Relaxed structures from a DFT study of these cases:
- an O vacancy with 2 N in place of 2 O beside it near the interface of amorphous Al2O3 on amorphous InGaZnO4
- an O vacancy near the interface of amorphous Al2O3 on amorphous InGaZnO4

They can include metastable forms and reference structures, such as a clean host or a free molecule. Learned potentials proposed many of the starting structures, and made any amorphous part.

A periodic cell (Al52Ga20In20N2O155Zn20, charge +3, net moment 1 μB), relaxed in r2SCAN:
269
Lattice="11 0 0 0 11 0 0 0 25.6374" pbc="T T T"
O 0.267 9.936 0.246
Ga 8.251 3.727 0.346
O 7.565 9.482 0.291
In 2.558 3.984 0.508
O 5.643 7.154 0.546
Zn 6.922 0.258 0.714
Zn 3.54 0.586 0.717
O 8.955 5.321 1.044
Ga 5.686 5.309 1.07
In 3.569 7.532 1.092
O 1.401 7.745 1.138
In 9.421 9.127 1.103
O 5.921 3.272 1.19
In 10.943 6.162 1.175
O 3.836 5.395 1.366
O 3.115 2.262 1.646
O 9.067 2.659 1.642
O 3.37 9.839 1.596
Zn 10.971 2.917 1.672
O 0.407 0.994 1.776
Zn 1.492 9.695 1.81
O 0.92 4.497 2.199
O 5.851 0.339 2.39
O 9.678 7.537 2.534
Ga 5.839 2.169 2.597
O 8.812 10.605 2.559
O 6.429 5.624 2.839
Zn 8.465 5.811 2.896
Ga 10.381 0.35 3.147
O 4.388 7.756 3.072
Ga 2.901 2.111 3.441
Zn 8.894 2.894 3.549
O 0.432 9.766 3.46
In 4.357 9.95 3.456
O 1.139 6.767 3.69
O 7.176 2.152 3.872
O 4.642 2.785 3.895
Ga 10.807 8.008 3.929
Zn 5.013 4.791 3.954
Ga 1.38 4.926 3.964
In 7.433 0.002 4.233
O 3.028 0.461 4.169
O 9.379 4.605 4.222
Zn 2.944 7.201 4.265
In 6.124 7.404 4.258
O 1.699 3.07 4.39
O 6.066 9.47 4.54
O 10.134 1.516 4.558
O 3.248 5.275 4.603
Zn 1.672 10.289 4.899
O 8.001 7.003 5.003
O 3.04 8.941 5.069
Ga 5.778 2.527 5.491
O 6.202 4.341 5.526
Zn 0.149 2.979 5.647
O 8.798 10.206 5.632
O 10.758 8.223 5.721
O 0.852 4.952 5.869
In 8.322 5.083 5.914
O 6.676 1.047 6.036
O 5.161 6.899 6.107
In 2.801 4.156 6.385
O 4.169 2.475 6.593
In 8.746 8.329 6.584
O 0.981 10.893 6.619
In 9.855 0.594 6.71
Zn 0.354 6.604 6.653
In 4.059 8.455 6.821
Zn 2.742 1.034 6.989
O 9.739 2.719 7.086
O 1.524 2.656 7.207
Zn 5.72 5.466 7.314
O 9.481 6.358 7.32
O 4.261 10.55 7.278
O 1.915 7.716 7.431
Ga 0.939 9.3 7.575
In 6.452 10.914 7.715
O 7.456 4.524 7.759
O 7.063 8.897 7.824
O 4.047 4.62 8.135
O 10.213 9.126 8.197
O 8.44 0.532 8.351
Ga 4.39 2.741 8.518
In 8.06 2.67 8.529
O 6.059 1.981 8.69
In 0.178 3.136 8.767
Zn 8.596 5.6 8.925
O 4.269 8.417 8.958
O 3.288 1.274 9.109
Ga 3.902 10.334 9.13
O 2.007 9.81 9.166
O 10.939 1.144 9.31
O 5.985 6.132 9.363
Zn 2.392 7.783 9.396
In 6.316 8.183 9.628
O 9.416 3.964 9.723
Ga 10.104 8.125 9.723
Zn 1.575 0.504 9.961
O 1.676 3.956 9.973
Ga 4.535 5.268 10.002
O 0.564 7.075 10.011
O 8.485 7.235 9.978
O 5.606 10.505 9.96
In 9.373 0.282 10.306
O 4.439 3.448 10.439
Zn 6.019 1.438 10.581
O 7.959 1.775 10.697
O 3.226 6.469 10.666
O 9.932 9.437 10.979
Ga 2.793 2.884 11.083
In 1.326 5.609 11.19
O 2.131 1.271 11.639
In 8.919 3.206 11.842
Zn 8.434 6.708 11.792
O 5.93 8.364 11.831
O 3.414 9.265 11.866
O 10.913 2.961 12.014
Ga 4.229 7.457 12.035
Zn 4.953 10.401 12.145
O 5.182 1.296 12.281
O 7.953 4.982 12.317
O 5.147 5.795 12.27
O 10.118 0.379 12.582
O 2.455 4.094 12.556
Ga 0.81 1.091 12.933
Ga 10.044 9.436 12.878
O 8.551 8.169 12.962
O 0.281 5.458 13.096
Al 0.812 3.775 13.237
Al 6.479 5.162 13.218
O 0.538 8.264 13.189
Ga 2.264 9.093 13.299
O 3.075 7.209 13.463
Ga 6.879 8.655 13.453
N 7.955 2.164 13.63
Zn 3.876 4.841 13.604
Ga 6.023 2.039 13.714
O 5.595 3.813 13.899
O 6.186 10.25 13.957
O 1.481 10.68 13.954
Al 0.468 6.802 14.205
O 0.97 2.399 14.255
O 9.532 9.88 14.633
N 6.915 6.176 14.789
In 9.137 0.882 14.851
O 6.255 7.556 14.875
O 3.013 9.108 15.101
O 10.076 7.065 15.208
Al 3.24 7.37 15.342
O 5.281 1.434 15.385
O 4.043 5.753 15.401
O 1.661 6.493 15.465
Al 6.042 10.837 15.626
Al 1.885 10.338 15.724
O 2.93 3.397 15.81
Al 8.531 6.435 15.793
Al 9.923 8.766 15.904
Al 1.22 2.413 16.043
Al 5.617 5.633 16.104
O 10.381 1.849 16.248
O 0.463 4.134 16.225
Al 2.12 4.936 16.195
O 7.677 0.077 16.258
O 2.115 0.94 16.347
Al 4.444 2.671 16.431
O 0.454 9.468 16.446
O 8.383 8.101 16.501
O 8.645 4.867 16.611
O 5.47 9.525 16.693
Al 9.794 3.451 16.807
O 5.664 4.007 16.811
Al 6.747 8.314 17.047
O 8.023 2.553 17.203
O 3.705 7.557 17.228
O 6.468 6.519 17.39
Al 7.261 4.037 17.571
O 2.675 10.076 17.688
Al 7.805 0.932 17.811
Al 4.127 9.169 17.827
O 2.409 5.157 17.903
O 4.157 1.879 17.964
O 1.365 2.507 18.116
Al 2.513 0.961 18.206
Al 0.917 9.472 18.202
Al 2.69 6.786 18.465
O 6.347 0.404 18.643
O 10.094 3.391 18.587
O 1.304 7.803 18.613
Al 1.096 4.223 18.739
O 9.276 0.685 18.761
O 6.889 8.524 18.787
O 10.192 9.001 18.762
O 0.824 0.155 18.878
Al 10.793 1.715 18.865
O 10.986 5.598 18.9
Al 7.166 6.726 19.137
O 7.485 4.634 19.208
Al 10.631 7.318 19.344
Al 9.371 4.921 19.434
O 8.89 6.69 19.352
Al 5.008 1.4 19.516
O 4.541 9.197 19.599
Al 9.417 10.213 19.763
O 3.258 0.743 19.932
Al 6.33 9.9 19.877
O 3.456 6.647 20.031
O 5.932 6.279 20.312
O 5.951 2.714 20.437
O 1.833 4.198 20.409
O 0.396 1.873 20.559
O 7.925 10.236 20.609
Al 0.95 0.131 20.79
Al 6.071 4.527 20.821
Al 4.86 7.653 20.835
O 1.954 9.64 20.808
O 5.494 0.261 20.917
Al 3.685 10.273 21.023
O 9.752 4.599 21.095
O 0.053 7.337 21.064
Al 2.921 5.41 21.158
O 10.388 10.374 21.169
O 6.22 8.692 21.462
Al 1.28 2.954 21.573
O 4.347 4.474 21.648
Al 6.565 1.573 21.835
Al 1.585 8.121 21.813
Al 0.055 5.713 21.966
O 3.615 8.374 21.981
O 1.847 6.285 22.237
Al 7.556 9.579 22.212
O 8.21 2.298 22.278
O 7.132 4.821 22.291
O 2.679 2.397 22.536
Al 8.774 4.12 22.488
O 1.009 0.396 22.582
O 0.516 3.998 22.726
O 3.832 10.885 22.813
Al 10.57 10.221 22.947
Al 4.122 3.3 22.956
O 9.033 9.053 23.049
O 6.957 0.077 23.051
O 5.578 2.326 23.14
O 9.771 5.896 23.205
O 5.006 6.511 23.336
O 0.724 8.817 23.298
Al 2.458 0.813 23.365
Al 4.139 7.973 23.623
Al 6.519 5.785 23.677
Al 9.258 7.44 23.83
Al 5.319 10.86 23.793
Al 8.671 1.683 23.898
O 9.981 0.525 24.219
O 9.287 3.499 24.213
O 7.54 7.167 24.192
O 5.373 9.143 24.262
Al 0.055 3.963 24.393
O 4.059 3.495 24.705
O 2.829 8.06 24.76
O 2.128 0.561 25.026
Al 5.713 2.668 25.039
O 6.638 4.606 25.041
Al 1.039 8.395 25.037
O 7.485 1.949 25.208
O 0.987 5.18 25.237
Al 6.566 8.247 25.219
O 5.184 0.836 25.279
O 10.249 7.682 25.28
O 0.554 2.601 25.383
Al 0.422 0.773 25.547

A periodic cell (Al52Ga20In20N2O155Zn20, charge +3, net moment 1 μB), relaxed in r2SCAN:
269
Lattice="11 0 0 0 11 0 0 0 25.6374" pbc="T T T"
O 0.242 9.927 0.242
O 7.57 9.478 0.32
Ga 8.258 3.669 0.369
O 5.556 7.149 0.385
In 2.547 3.975 0.511
Zn 6.881 0.241 0.716
Zn 3.537 0.576 0.701
Ga 5.678 5.329 1.039
O 8.912 5.299 1.013
In 3.531 7.528 1.113
O 1.374 7.739 1.122
In 9.424 9.118 1.137
O 6.008 3.293 1.203
In 10.921 6.141 1.152
O 3.83 5.391 1.354
O 3.132 2.26 1.63
O 3.376 9.824 1.582
O 9.096 2.626 1.66
Zn 10.998 2.884 1.696
O 0.423 0.96 1.776
Zn 1.496 9.716 1.796
O 0.916 4.491 2.193
O 5.841 0.355 2.378
O 9.702 7.501 2.53
Ga 5.89 2.173 2.613
O 8.841 10.567 2.621
O 6.419 5.662 2.806
Zn 8.454 5.789 2.881
O 4.416 7.757 3.061
Ga 10.41 0.337 3.178
Ga 2.939 2.108 3.431
In 4.398 9.952 3.439
O 0.466 9.747 3.462
Zn 8.932 2.87 3.575
O 1.192 6.757 3.684
O 7.207 2.128 3.901
O 4.673 2.787 3.892
Ga 10.85 7.983 3.916
Zn 5.043 4.792 3.968
Ga 1.405 4.911 3.961
O 3.058 0.447 4.13
O 9.354 4.613 4.204
In 7.496 0.013 4.321
Zn 2.985 7.195 4.296
In 6.143 7.412 4.274
O 1.728 3.054 4.378
O 6.114 9.478 4.522
O 10.162 1.527 4.555
O 3.27 5.264 4.612
Zn 1.719 10.283 4.887
O 8.016 7.011 5.01
O 3.096 8.941 5.082
Ga 5.771 2.514 5.525
O 6.212 4.326 5.539
Zn 0.173 2.914 5.656
O 10.79 8.206 5.707
O 8.857 10.251 5.729
O 0.85 4.915 5.845
In 8.325 5.08 5.913
O 6.671 1.046 6.09
O 5.185 6.871 6.119
In 2.809 4.14 6.393
O 4.16 2.455 6.607
Zn 0.368 6.568 6.632
In 8.769 8.33 6.586
O 1.038 10.878 6.614
In 4.113 8.441 6.845
In 9.913 0.555 6.925
Zn 2.759 1.003 7.019
O 9.721 2.709 7.123
O 1.519 2.658 7.226
O 9.507 6.349 7.297
O 4.304 10.507 7.315
Zn 5.718 5.441 7.363
O 1.951 7.659 7.39
Ga 0.981 9.246 7.51
O 7.482 4.548 7.774
O 7.069 8.88 7.826
In 6.441 10.912 7.779
O 10.245 9.149 8.143
O 4.036 4.588 8.17
O 8.387 0.539 8.454
Ga 4.333 2.713 8.571
In 8.027 2.696 8.583
O 6.026 2.017 8.757
In 0.153 3.172 8.762
Zn 8.658 5.628 8.917
O 4.294 8.377 8.994
O 3.263 1.205 9.062
O 2.012 9.755 9.129
O 10.885 1.144 9.233
Ga 3.907 10.285 9.178
O 5.98 6.078 9.406
Zn 2.378 7.714 9.353
In 6.359 8.133 9.633
Ga 10.164 8.202 9.716
O 9.407 3.999 9.79
Zn 1.532 0.463 9.872
O 0.545 7.043 9.973
O 8.541 7.287 9.954
O 5.619 10.51 9.993
O 1.549 3.979 10.059
Ga 4.524 5.225 10.073
In 9.348 0.355 10.388
O 4.312 3.408 10.504
Zn 5.988 1.45 10.643
O 3.185 6.442 10.643
O 7.935 1.861 10.754
O 10.198 9.565 10.92
Ga 2.639 2.947 11.193
In 1.264 5.642 11.291
O 2 1.281 11.546
Zn 8.616 6.68 11.752
O 5.946 8.309 11.825
O 3.455 9.313 11.806
In 8.882 3.306 11.92
Ga 4.221 7.466 11.926
O 5.083 5.75 12.226
Zn 5.081 10.332 12.206
O 5.225 1.254 12.379
O 10.812 3.017 12.379
O 7.964 5.107 12.493
O 10.028 0.422 12.6
O 2.348 4.154 12.66
O 8.641 8.29 12.719
Ga 10.108 9.479 12.847
Ga 0.741 1.161 12.893
O 0.183 5.546 13.085
O 0.547 8.272 13.149
Ga 2.251 9.146 13.192
Al 6.425 5.32 13.281
O 3.053 7.253 13.335
Ga 6.988 8.452 13.443
N 7.894 2.23 13.643
Al 0.737 3.862 13.644
Zn 3.885 4.73 13.587
Ga 5.993 2.135 13.776
O 1.389 10.647 13.882
O 5.633 3.929 14.01
O 6.213 10.006 14.021
O 1.26 2.255 14.214
Al 0.395 6.854 14.222
N 6.89 6.765 14.518
O 9.506 9.878 14.609
In 9.093 0.873 14.735
Al 3.181 7.411 15.092
O 3.023 9.152 15.064
O 9.983 7.131 15.188
O 5.276 1.444 15.417
O 3.82 5.734 15.38
O 0.669 4.266 15.485
O 1.609 6.707 15.489
O 5.82 7.291 15.468
Al 1.811 10.339 15.645
Al 6.042 10.809 15.605
Al 8.429 6.515 15.718
O 2.951 3.372 15.901
Al 9.857 8.809 15.921
Al 1.257 2.47 15.966
Al 2.199 5.034 16.043
O 10.261 2.057 16.062
O 7.66 0.171 16.228
O 1.984 0.903 16.392
O 8.507 4.895 16.449
O 0.416 9.472 16.437
Al 4.446 2.697 16.5
O 8.286 8.156 16.491
Al 5.063 5.971 16.63
O 5.467 9.573 16.749
Al 9.32 3.326 16.795
O 5.387 4.209 16.965
Al 6.651 8.242 17.054
O 7.67 2.682 17.22
O 4.009 7.397 17.406
O 6.608 6.314 17.539
Al 7.052 4.341 17.572
O 2.668 10.004 17.686
Al 7.688 1.004 17.795
O 2.437 5.22 17.819
Al 4.165 9.183 17.88
O 4.099 1.838 17.994
O 1.239 2.637 17.999
Al 2.482 0.907 18.179
Al 0.929 9.46 18.182
O 9.856 3.36 18.478
Al 2.756 6.783 18.567
O 1.346 7.772 18.581
O 6.3 0.406 18.666
O 9.232 0.715 18.659
O 0.797 0.198 18.815
Al 10.736 1.787 18.804
Al 1.269 4.263 18.771
O 6.818 8.471 18.794
O 10.219 8.982 18.76
O 0.036 5.503 18.916
Al 7.215 6.75 19.236
O 7.478 4.605 19.292
O 8.947 6.647 19.308
Al 10.671 7.274 19.316
Al 9.374 4.856 19.426
Al 4.96 1.374 19.549
O 4.516 9.318 19.607
Al 9.41 10.243 19.69
Al 6.279 9.88 19.884
O 3.176 0.74 19.97
O 3.497 6.611 20.139
O 5.909 2.711 20.445
O 1.942 4.16 20.425
O 5.986 6.259 20.388
O 0.384 1.931 20.482
O 7.919 10.208 20.542
Al 0.955 0.167 20.718
O 1.883 9.616 20.747
Al 6.141 4.495 20.803
O 5.507 0.281 20.958
O 0.07 7.309 21.039
Al 3.632 10.208 21.01
O 9.767 4.583 21.094
O 10.362 10.45 21.114
Al 4.961 7.468 21.226
Al 2.948 5.382 21.255
O 6.239 8.714 21.49
Al 1.28 2.931 21.571
O 4.392 4.474 21.74
Al 6.58 1.585 21.794
Al 1.572 8.121 21.8
Al 0.048 5.707 21.971
O 3.568 8.453 21.991
O 8.202 2.327 22.248
Al 7.596 9.613 22.179
O 7.137 4.82 22.31
O 1.836 6.28 22.272
O 1.007 0.433 22.514
O 2.673 2.388 22.544
Al 8.783 4.139 22.504
O 0.524 3.991 22.718
O 3.819 10.88 22.81
Al 10.575 10.246 22.891
Al 4.133 3.239 22.965
O 5.057 6.731 23.03
O 9.057 9.054 23.007
O 7.051 0.114 23.053
O 5.557 2.215 23.151
O 9.742 5.904 23.181
Al 2.443 0.796 23.35
O 0.726 8.845 23.279
Al 6.474 5.832 23.629
Al 4.117 8.138 23.648
Al 5.347 10.988 23.736
Al 9.239 7.449 23.814
Al 8.634 1.646 23.854
O 9.985 0.527 24.18
O 9.29 3.487 24.206
O 7.509 7.2 24.16
O 5.389 9.248 24.255
Al 0.057 3.922 24.389
O 4.057 3.476 24.706
O 2.813 8.069 24.764
O 2.11 0.525 25.008
O 6.521 4.643 24.98
Al 1.01 8.403 25.027
Al 5.719 2.694 25.062
O 7.489 1.972 25.195
O 0.972 5.158 25.225
Al 6.556 8.297 25.195
O 5.193 0.861 25.293
O 10.23 7.677 25.264
O 0.563 2.578 25.389
Al 0.409 0.756 25.541

A periodic cell (Al52Ga20In20N2O155Zn20, charge +2), relaxed in r2SCAN:
269
Lattice="11 0 0 0 11 0 0 0 25.6374" pbc="T T T"
O 0.26 9.94 0.234
Ga 8.239 3.731 0.348
O 7.564 9.485 0.269
In 2.546 3.974 0.517
O 5.652 7.166 0.566
Zn 6.906 0.248 0.716
Zn 3.535 0.577 0.707
O 8.95 5.322 1.044
Ga 5.677 5.31 1.076
In 10.941 6.156 1.145
In 3.564 7.537 1.077
O 1.393 7.746 1.113
In 9.416 9.13 1.095
O 5.92 3.254 1.196
O 3.826 5.403 1.335
O 3.121 2.245 1.65
O 9.055 2.656 1.631
O 3.375 9.836 1.595
Zn 10.96 2.913 1.667
O 0.397 0.992 1.76
Zn 1.497 9.696 1.793
O 0.922 4.493 2.172
O 5.845 0.338 2.384
O 9.701 7.529 2.499
Ga 5.855 2.159 2.615
O 8.826 10.591 2.565
O 6.422 5.598 2.838
Zn 8.468 5.822 2.908
O 4.385 7.753 3.063
Ga 10.401 0.333 3.153
Ga 2.921 2.077 3.448
O 0.462 9.755 3.449
Zn 8.912 2.875 3.549
In 4.361 9.94 3.469
O 1.174 6.742 3.658
O 7.193 2.134 3.891
O 4.659 2.755 3.922
Ga 10.838 7.983 3.887
Zn 5.048 4.759 3.985
Ga 1.398 4.906 3.954
O 3.02 0.43 4.199
O 9.397 4.592 4.209
O 1.696 3.058 4.335
Zn 2.967 7.174 4.274
In 6.109 7.393 4.263
In 7.465 10.998 4.266
O 10.149 1.513 4.539
O 6.099 9.46 4.501
O 3.273 5.246 4.59
O 8.01 6.985 4.926
Zn 1.67 10.214 4.944
O 3.067 8.897 5.103
Ga 5.811 2.506 5.536
Zn 0.178 2.927 5.606
O 6.237 4.325 5.551
O 8.87 10.226 5.625
O 10.774 8.192 5.664
O 0.893 4.935 5.88
In 8.332 5.082 5.894
O 6.7 1.018 6.072
O 5.172 6.862 6.119
In 2.859 4.141 6.389
In 8.774 8.333 6.521
O 4.238 2.469 6.636
Zn 0.381 6.612 6.634
O 1.032 10.852 6.663
In 9.906 0.541 6.808
In 4.064 8.4 6.879
Zn 2.867 0.979 6.961
O 1.599 2.585 7.106
O 9.78 2.671 7.094
O 9.478 6.392 7.243
O 4.282 10.488 7.289
Zn 5.73 5.431 7.372
O 1.91 7.703 7.508
Ga 1.02 9.334 7.725
O 7.53 4.505 7.771
O 7.096 8.904 7.752
In 6.472 10.937 7.79
O 4.03 4.603 8.152
O 10.245 9.146 8.18
O 8.467 0.554 8.422
Ga 4.394 2.746 8.621
In 8.136 2.709 8.607
In 0.302 3.098 8.642
O 6.103 2.055 8.786
Zn 8.648 5.656 8.866
O 4.304 8.404 9.005
O 3.342 1.201 9.056
Ga 3.956 10.288 9.177
O 0.014 1.125 9.263
O 5.972 6.1 9.321
O 2.036 9.764 9.307
Zn 2.287 7.609 9.485
O 9.759 4.224 9.631
In 6.369 8.16 9.557
Ga 10.069 8.144 9.704
O 8.438 7.265 9.929
O 5.712 10.534 9.907
Zn 1.68 0.574 9.954
O 1.639 3.969 10.01
O 0.413 6.969 10.044
Ga 4.512 5.309 10.083
In 9.457 0.347 10.351
O 4.34 3.479 10.494
Zn 6.135 1.42 10.655
O 8.102 1.946 10.699
O 3.267 6.55 10.714
In 0.235 5.143 11.023
O 9.859 9.43 10.971
Ga 2.699 3.101 11.285
O 2.173 1.363 11.639
Zn 8.287 6.793 11.765
O 6.113 8.161 11.79
Ga 4.32 7.571 11.9
O 3.576 9.425 11.957
O 10.834 3.307 12.131
O 7.906 4.985 12.175
O 5.119 5.708 12.159
In 8.831 3.074 12.291
O 5.417 1.515 12.429
O 10.215 0.393 12.48
Zn 4.791 10.752 12.515
Ga 0.912 1.028 12.92
O 2.363 3.99 12.884
Ga 10.078 9.429 12.855
O 8.584 8.177 13.01
Al 6.474 5.213 13.123
O 0.178 5.567 13.129
O 0.599 8.318 13.227
Ga 2.348 9.067 13.327
Zn 3.635 5.263 13.367
Ga 6.887 8.673 13.435
O 3.343 7.318 13.476
Al 0.693 3.888 13.652
O 1.602 10.674 13.939
Ga 6.216 2.218 13.96
O 6.171 10.249 13.958
N 8.067 2.412 14.097
O 5.7 4.022 14.18
Al 0.448 6.851 14.249
O 0.657 2.189 14.262
O 9.581 9.919 14.61
N 6.913 6.26 14.689
In 9.237 0.911 14.861
O 6.237 7.606 14.909
O 3.066 9.159 15.147
O 10.075 7.088 15.298
O 5.285 1.397 15.432
O 3.993 5.724 15.381
O 1.747 6.635 15.416
Al 3.348 7.436 15.377
O 0.706 4.242 15.512
Al 6.097 10.821 15.64
Al 5.628 5.212 15.685
Al 1.872 10.343 15.725
O 2.949 3.293 15.844
Al 8.499 6.426 15.799
Al 9.862 8.792 15.923
Al 1.192 2.466 15.998
Al 2.307 4.972 15.999
O 7.713 0.113 16.279
O 2.016 0.944 16.374
O 10.344 1.926 16.429
O 0.423 9.493 16.438
Al 4.39 2.556 16.486
O 8.298 8.112 16.481
O 8.559 4.828 16.585
O 5.466 9.514 16.657
Al 9.329 3.263 16.881
O 5.514 3.913 16.868
Al 6.596 8.111 16.918
O 3.767 7.586 17.235
O 6.524 6.249 17.287
O 7.731 2.604 17.372
Al 7.059 4.228 17.637
O 2.655 10.083 17.707
Al 7.701 0.925 17.848
O 2.379 5.19 17.766
Al 4.139 9.213 17.814
O 4.079 1.795 18.02
O 1.293 2.618 18.048
Al 2.438 0.951 18.205
Al 0.899 9.475 18.184
Al 2.688 6.794 18.394
O 6.255 0.332 18.641
O 9.912 3.395 18.553
O 1.281 7.788 18.561
O 6.697 8.381 18.694
O 10.183 9.003 18.75
O 0.773 0.192 18.827
O 9.209 0.71 18.756
Al 10.728 1.773 18.769
Al 1.219 4.27 18.751
O 0.026 5.545 18.96
Al 7.128 6.658 19.097
O 8.885 6.655 19.225
O 7.421 4.653 19.304
Al 10.621 7.299 19.302
Al 9.365 4.896 19.419
Al 4.943 1.364 19.557
O 4.479 9.214 19.603
Al 9.41 10.233 19.726
Al 6.281 9.835 19.829
O 3.145 0.743 20
O 3.421 6.636 19.982
O 5.891 6.275 20.313
O 5.896 2.695 20.448
O 1.926 4.169 20.394
O 0.382 1.925 20.483
O 7.898 10.124 20.52
Al 0.946 0.179 20.738
Al 6.062 4.527 20.823
Al 4.82 7.658 20.769
O 1.89 9.626 20.778
O 5.459 0.236 20.921
O 10.995 7.346 21.038
Al 3.628 10.246 21.032
O 9.709 4.619 21.095
O 10.359 10.445 21.139
Al 2.931 5.427 21.16
O 6.179 8.672 21.435
Al 1.288 2.945 21.546
O 4.349 4.496 21.68
Al 6.534 1.565 21.83
Al 1.53 8.123 21.782
Al 0.015 5.718 21.941
O 3.584 8.357 21.952
O 1.807 6.294 22.195
Al 7.532 9.556 22.161
O 8.182 2.295 22.268
O 7.106 4.82 22.308
O 1.001 0.437 22.536
O 2.676 2.409 22.543
Al 8.744 4.116 22.483
O 0.506 3.999 22.684
O 3.801 10.862 22.815
Al 10.555 10.247 22.907
O 6.944 0.058 23.007
Al 4.117 3.307 22.969
O 9.018 9.055 23.004
O 5.558 2.307 23.147
O 9.764 5.904 23.205
O 0.703 8.841 23.273
Al 2.444 0.822 23.352
O 4.971 6.499 23.402
Al 4.12 7.98 23.603
Al 6.497 5.785 23.692
Al 9.244 7.453 23.811
Al 5.308 10.854 23.77
Al 8.665 1.69 23.888
O 9.975 0.528 24.195
O 9.28 3.499 24.195
O 7.527 7.172 24.176
O 5.365 9.139 24.242
Al 0.055 3.96 24.361
O 4.055 3.48 24.719
O 2.812 8.088 24.74
O 2.117 0.561 25.012
Al 1.024 8.411 25.017
Al 5.702 2.648 25.051
O 6.633 4.609 25.055
O 7.477 1.942 25.195
O 0.987 5.174 25.208
Al 6.554 8.249 25.209
O 5.179 0.816 25.267
O 10.24 7.694 25.256
O 0.542 2.601 25.364
Al 0.413 0.775 25.539
